Relaxed point defects in RbCB4N3 (Pccn)

Each is one defect in a periodic cell, named by the atoms that it adds and removes. Nearby atoms may have rearranged, and its site needn't be the most stable one. Unless it was free, the lattice is the bulk crystal's, which may come from another functional.

One N vacancy (B32C8N23Rb8, net moment 1 μB), relaxed in r2SCAN:
71
Lattice="-5.122 0 8.8645 0 0 17.729 0 11.3553 0" pbc="T T T"
B -0.268 2.708 2.862
B -1.146 8.48 3.643
N -1.486 2.879 3.686
Rb -2.343 11.338 4.284
C -1.146 8.473 5.139
B -1.482 2.86 5.173
N -2.742 2.836 5.946
N -0.221 2.835 5.915
B -2.439 8.494 5.885
B -2.749 2.914 7.423
B -0.202 2.901 7.396
N -2.448 8.542 7.358
N -1.472 2.905 8.147
B -3.707 8.562 8.106
B -1.144 8.58 8.074
C -4.057 3.059 8.187
Rb -2.314 5.794 8.814
Rb -4.779 0.062 9.004
B -1.453 2.899 9.618
N -3.705 8.55 9.577
C -1.145 8.602 9.572
B -3.952 3.166 9.661
B -4.975 8.509 10.317
B -2.438 8.585 10.319
N -0.21 2.856 10.376
N -2.709 2.981 10.378
B -2.745 2.802 11.84
N -4.965 8.471 11.79
N -2.449 8.525 11.791
B -0.218 2.795 11.852
C -4.077 2.622 12.504
B -3.707 8.481 12.54
B -1.146 8.486 12.508
N -1.488 2.8 12.592
Rb -4.975 5.621 13.114
Rb -2.439 11.277 13.34
B -4.06 2.711 14.041
N -3.707 8.461 14.009
C -1.146 8.475 14.005
B -1.484 2.777 14.064
N -2.75 2.727 14.795
N -0.231 2.812 14.83
B -2.438 8.447 14.752
B -4.975 8.507 14.75
N -2.448 8.481 16.223
N -4.964 8.551 16.223
B -2.738 2.764 16.293
B -0.222 2.877 16.307
B -1.145 8.555 16.94
C -4.031 2.908 17.021
B -3.706 8.504 16.972
N -1.457 2.707 17.081
Rb -2.202 5.642 17.737
Rb -4.829 0 17.807
N -3.707 8.499 18.442
C -1.145 8.566 18.437
B -4.033 2.915 18.52
B -1.469 2.678 18.581
B -4.975 8.5 19.182
B -2.439 8.542 19.182
N -2.739 2.885 19.259
B -2.777 2.877 20.723
N -4.965 8.469 20.655
N -2.449 8.513 20.655
B -3.707 8.494 21.404
C -4.056 2.78 21.474
Rb -4.982 5.672 22.236
N -3.707 8.516 22.874
B -4.052 2.791 22.971
B -4.975 8.547 23.615
N -4.965 8.576 25.087
